Relaxed structures from a DFT study of the reaction SiH2Cl2 → SiH2Cl* + Cl* (dissociative adsorption) on bare W(110)

They can include metastable forms and reference structures, such as a clean host or a free molecule. Learned potentials proposed many of the starting structures, and made any amorphous part.

A slab (Cl2H2SiW64), relaxed in r2SCAN+rVV10 with the first 32 atoms held:
69
Lattice="10.9511 0 0 -3.6504 10.3248 0 0 0 25" pbc="T T F"
W 0.913 1.291 6
W 3.65 1.291 6
W 6.388 1.291 6
W 9.126 1.291 6
W 0 3.872 6
W 2.738 3.872 6
W 5.475 3.872 6
W 8.213 3.872 6
W -0.913 6.453 6
W 1.825 6.453 6
W 4.563 6.453 6
W 7.301 6.453 6
W -1.825 9.034 6
W 0.913 9.034 6
W 3.65 9.034 6
W 6.388 9.034 6
W 0 0 8.235
W 2.738 0 8.235
W 5.476 0 8.235
W 8.213 0 8.235
W -0.913 2.581 8.235
W 1.825 2.581 8.235
W 4.563 2.581 8.235
W 7.301 2.581 8.235
W -1.825 5.162 8.235
W 0.913 5.162 8.235
W 3.65 5.162 8.235
W 6.388 5.162 8.235
W -2.738 7.744 8.235
W 0 7.744 8.235
W 2.738 7.744 8.235
W 5.475 7.744 8.235
W 0.91 1.292 10.478
W 3.643 1.287 10.476
W 6.374 1.287 10.472
W 9.12 1.295 10.478
W 0 3.871 10.474
W 2.748 3.868 10.485
W 5.483 3.857 10.485
W 8.213 3.889 10.475
W 4.57 6.448 10.487
W -0.91 6.45 10.482
W 1.825 6.452 10.477
W 7.307 6.474 10.459
W -1.823 9.039 10.483
W 0.91 9.031 10.48
W 3.652 9.034 10.473
W 6.383 9.041 10.473
W -0.891 2.578 12.643
W 1.811 2.583 12.63
W -1.816 5.162 12.647
W 0.914 5.167 12.643
W 3.619 5.184 12.649
W -0.009 7.737 12.649
W 8.214 7.732 12.631
W 2.713 7.756 12.64
W -0.926 10.318 12.634
W 1.817 10.312 12.621
W 4.564 10.308 12.646
W 7.284 10.312 12.638
W 7.343 2.537 12.674
W 4.547 2.565 12.712
W 6.398 5.188 12.697
W 5.465 7.766 12.658
H 5.14 6.109 13.757
H 7.36 2.367 14.513
Si 6.574 3.824 14.731
Cl 4.657 2.863 15.285
Cl 7.382 4.198 16.589

A slab (Cl2H2SiW64), relaxed in r2SCAN+rVV10 with the first 32 atoms held:
69
Lattice="10.9511 0 0 -3.6504 10.3248 0 0 0 25" pbc="T T F"
W 0.913 1.291 6
W 3.65 1.291 6
W 6.388 1.291 6
W 9.126 1.291 6
W 0 3.872 6
W 2.738 3.872 6
W 5.476 3.872 6
W 8.213 3.872 6
W -0.913 6.453 6
W 1.825 6.453 6
W 4.563 6.453 6
W 7.301 6.453 6
W -1.825 9.034 6
W 0.913 9.034 6
W 3.65 9.034 6
W 6.388 9.034 6
W 0 0 8.235
W 2.738 0 8.235
W 5.476 0 8.235
W 8.213 0 8.235
W -0.913 2.581 8.235
W 1.825 2.581 8.235
W 4.563 2.581 8.235
W 7.301 2.581 8.235
W -1.825 5.162 8.235
W 0.913 5.162 8.235
W 3.65 5.162 8.235
W 6.388 5.162 8.235
W -2.738 7.744 8.235
W 0 7.744 8.235
W 2.738 7.744 8.235
W 5.476 7.744 8.235
W 0.912 1.291 10.473
W 3.657 1.284 10.486
W 6.381 1.296 10.465
W 9.12 1.294 10.485
W 0.006 3.869 10.475
W 2.749 3.864 10.479
W 5.483 3.868 10.486
W 8.227 3.884 10.459
W 1.829 6.448 10.475
W -0.911 6.452 10.485
W 4.561 6.454 10.473
W 7.296 6.457 10.483
W -1.831 9.038 10.483
W 0.906 9.017 10.459
W 3.646 9.039 10.485
W 6.383 9.038 10.48
W -0.894 2.572 12.64
W 1.808 2.576 12.634
W -1.821 5.164 12.626
W 0.918 5.158 12.637
W 3.649 5.181 12.635
W 6.384 5.188 12.627
W 0 7.739 12.626
W 2.753 7.73 12.64
W 8.21 7.746 12.646
W 5.475 7.755 12.648
W -0.938 10.32 12.627
W 7.289 10.321 12.648
W 4.517 2.614 12.717
W 7.324 2.597 12.684
W 1.818 10.297 12.685
W 4.581 10.312 12.666
H 5.235 0.004 14.485
H 7.216 2.808 14.484
Si 6.292 1.359 14.599
Cl 4.56 2.582 15.316
Cl 7.12 0.774 16.392

A slab (Cl2H2SiW64), relaxed in r2SCAN+rVV10 with the first 32 atoms held:
69
Lattice="10.9511 0 0 -3.6504 10.3248 0 0 0 25" pbc="T T F"
W 0.913 1.291 6
W 3.65 1.291 6
W 6.388 1.291 6
W 9.126 1.291 6
W 0 3.872 6
W 2.738 3.872 6
W 5.475 3.872 6
W 8.213 3.872 6
W -0.913 6.453 6
W 1.825 6.453 6
W 4.563 6.453 6
W 7.301 6.453 6
W -1.825 9.034 6
W 0.913 9.034 6
W 3.65 9.034 6
W 6.388 9.034 6
W 0 0 8.235
W 2.738 0 8.235
W 5.476 0 8.235
W 8.213 0 8.235
W -0.913 2.581 8.235
W 1.825 2.581 8.235
W 4.563 2.581 8.235
W 7.301 2.581 8.235
W -1.825 5.162 8.235
W 0.913 5.162 8.235
W 3.65 5.162 8.235
W 6.388 5.162 8.235
W -2.738 7.744 8.235
W 0 7.744 8.235
W 2.738 7.744 8.235
W 5.475 7.744 8.235
W 3.64 1.272 10.45
W 0.897 1.294 10.489
W 6.375 1.301 10.484
W 9.107 1.295 10.475
W 0 3.875 10.493
W 2.737 3.863 10.489
W 5.467 3.882 10.466
W 8.214 3.871 10.486
W -0.901 6.45 10.479
W 1.839 6.455 10.478
W 4.578 6.467 10.471
W 7.322 6.468 10.451
W -1.821 9.039 10.474
W 0.917 9.029 10.472
W 3.647 9.04 10.475
W 6.384 9.04 10.484
W 8.207 0.025 12.639
W 1.854 2.531 12.642
W 6.413 5.195 12.647
W 9.085 5.191 12.648
W -0.008 7.725 12.637
W 8.201 7.734 12.629
W 2.721 7.756 12.646
W 5.452 7.76 12.638
W -0.927 10.314 12.618
W 1.831 10.302 12.638
W 7.293 10.305 12.635
W 4.546 2.539 12.674
W 7.32 2.606 12.678
W 9.987 2.584 12.681
W 0.897 5.19 12.69
W 3.619 5.214 12.718
H 4.464 2.608 14.496
Si 5.131 4.176 14.496
H 3.577 5.052 14.529
Cl 0.563 3.463 14.554
Cl 5.37 4.192 16.533

A slab (Cl2H2SiW64), relaxed in r2SCAN+rVV10 with the first 32 atoms held:
69
Lattice="10.9511 0 0 -3.6504 10.3248 0 0 0 25" pbc="T T F"
W 0.913 1.291 6
W 3.65 1.291 6
W 6.388 1.291 6
W 9.126 1.291 6
W 0 3.872 6
W 2.738 3.872 6
W 5.475 3.872 6
W 8.213 3.872 6
W -0.913 6.453 6
W 1.825 6.453 6
W 4.563 6.453 6
W 7.301 6.453 6
W -1.825 9.034 6
W 0.913 9.034 6
W 3.65 9.034 6
W 6.388 9.034 6
W 0 0 8.235
W 2.738 0 8.235
W 5.476 0 8.235
W 8.213 0 8.235
W -0.913 2.581 8.235
W 1.825 2.581 8.235
W 4.563 2.581 8.235
W 7.301 2.581 8.235
W -1.825 5.162 8.235
W 0.913 5.162 8.235
W 3.65 5.162 8.235
W 6.388 5.162 8.235
W -2.738 7.744 8.235
W 0 7.744 8.235
W 2.738 7.744 8.235
W 5.475 7.744 8.235
W 0.904 1.287 10.462
W 3.653 1.29 10.492
W 6.395 1.286 10.458
W 9.122 1.3 10.484
W 0.011 3.866 10.486
W 2.744 3.867 10.491
W 5.477 3.87 10.492
W 8.222 3.883 10.455
W 1.834 6.445 10.486
W -0.91 6.451 10.483
W 4.564 6.463 10.462
W 7.297 6.457 10.481
W -1.83 9.036 10.481
W 0.905 9.023 10.455
W 3.64 9.035 10.484
W 6.377 9.042 10.482
W 10.946 0.011 12.642
W -0.884 2.583 12.631
W -1.825 5.167 12.632
W 0.865 5.196 12.642
W 6.394 5.19 12.629
W -0.004 7.742 12.632
W 2.746 7.716 12.631
W 5.464 7.745 12.642
W 8.203 7.751 12.644
W -0.937 10.31 12.629
W 1.809 2.567 12.677
W 4.596 2.558 12.653
W 7.307 2.623 12.703
W 3.659 5.182 12.677
W 1.788 10.305 12.703
W 4.58 10.313 12.699
H 5.228 0.112 14.5
Si 6.704 1.067 14.534
H 7.115 2.777 14.5
Cl 3.289 3.481 14.569
Cl 6.71 1.061 16.582

A slab (Cl2H2SiW64), relaxed in r2SCAN+rVV10 with the first 32 atoms held:
69
Lattice="10.9511 0 0 -3.6504 10.3248 0 0 0 25" pbc="T T F"
W 0.913 1.291 6
W 3.65 1.291 6
W 6.388 1.291 6
W 9.126 1.291 6
W 0 3.872 6
W 2.738 3.872 6
W 5.475 3.872 6
W 8.213 3.872 6
W -0.913 6.453 6
W 1.825 6.453 6
W 4.563 6.453 6
W 7.301 6.453 6
W -1.825 9.034 6
W 0.913 9.034 6
W 3.65 9.034 6
W 6.388 9.034 6
W 0 0 8.235
W 2.738 0 8.235
W 5.476 0 8.235
W 8.213 0 8.235
W -0.913 2.581 8.235
W 1.825 2.581 8.235
W 4.563 2.581 8.235
W 7.301 2.581 8.235
W -1.825 5.162 8.235
W 0.913 5.162 8.235
W 3.65 5.162 8.235
W 6.388 5.162 8.235
W -2.738 7.744 8.235
W 0 7.744 8.235
W 2.738 7.744 8.235
W 5.475 7.744 8.235
W 0.912 1.287 10.489
W 3.64 1.269 10.474
W 6.382 1.298 10.491
W 9.119 1.297 10.474
W 0.001 3.871 10.471
W 2.738 3.85 10.489
W 5.466 3.874 10.467
W 8.207 3.877 10.481
W -0.901 6.449 10.472
W 1.838 6.439 10.483
W 4.576 6.456 10.477
W 7.319 6.466 10.453
W -1.826 9.017 10.469
W 0.913 9.03 10.477
W 3.645 9.036 10.472
W 6.384 9.043 10.482
W 8.211 0.017 12.649
W 10.939 0.001 12.63
W 10.019 2.572 12.641
W -1.789 5.154 12.635
W -2.726 7.753 12.611
W 0.013 7.76 12.633
W 5.473 7.766 12.619
W 1.891 10.277 12.648
W 4.576 2.538 12.706
W 1.756 2.617 12.661
W 7.294 2.566 12.676
W 0.903 5.162 12.655
W 3.612 5.201 12.725
W 6.434 5.196 12.659
W 2.74 7.743 12.654
W -0.894 10.302 12.658
Si 5.136 4.174 14.502
H 6.395 5.296 14.495
Cl 3.009 1.592 14.554
H 3.725 5.224 14.553
Cl 5.174 3.868 16.528

A slab (Cl2H2SiW64), relaxed in r2SCAN+rVV10 with the first 32 atoms held:
69
Lattice="10.9511 0 0 -3.6504 10.3248 0 0 0 25" pbc="T T F"
W 0.913 1.291 6
W 3.65 1.291 6
W 6.388 1.291 6
W 9.126 1.291 6
W 0 3.872 6
W 2.738 3.872 6
W 5.476 3.872 6
W 8.213 3.872 6
W -0.913 6.453 6
W 1.825 6.453 6
W 4.563 6.453 6
W 7.301 6.453 6
W -1.825 9.034 6
W 0.913 9.034 6
W 3.65 9.034 6
W 6.388 9.034 6
W 0 0 8.235
W 2.738 0 8.235
W 5.476 0 8.235
W 8.213 0 8.235
W -0.913 2.581 8.235
W 1.825 2.581 8.235
W 4.563 2.581 8.235
W 7.301 2.581 8.235
W -1.825 5.162 8.235
W 0.913 5.162 8.235
W 3.65 5.162 8.235
W 6.388 5.162 8.235
W -2.738 7.744 8.235
W 0 7.744 8.235
W 2.738 7.744 8.235
W 5.476 7.744 8.235
W 0.905 1.292 10.488
W 3.649 1.291 10.495
W 6.378 1.276 10.486
W 9.112 1.292 10.465
W 0.018 3.885 10.452
W 2.751 3.868 10.476
W 5.486 3.871 10.477
W 8.228 3.877 10.476
W 4.567 6.449 10.473
W -0.916 6.462 10.483
W 1.824 6.45 10.474
W 7.296 6.455 10.475
W -1.843 9.037 10.475
W 0.901 9.039 10.492
W 3.639 9.013 10.45
W 6.382 9.038 10.483
W 1.799 2.616 12.638
W 0.918 5.174 12.623
W 3.652 5.154 12.637
W 6.379 5.17 12.647
W 9.111 5.193 12.622
W 0.005 7.737 12.637
W 5.484 7.735 12.644
W -2.742 7.765 12.64
W 2.738 7.754 12.626
W 4.544 10.283 12.647
W 0.003 0 12.677
W 2.683 0.002 12.685
W -0.889 2.609 12.677
W 4.534 2.609 12.688
W 7.266 2.632 12.707
W 1.864 10.28 12.667
Si 8.702 1.51 14.499
H 7.365 2.677 14.525
H 9.97 2.657 14.501
Cl 4.212 0.888 14.564
Cl 8.75 1.297 16.54
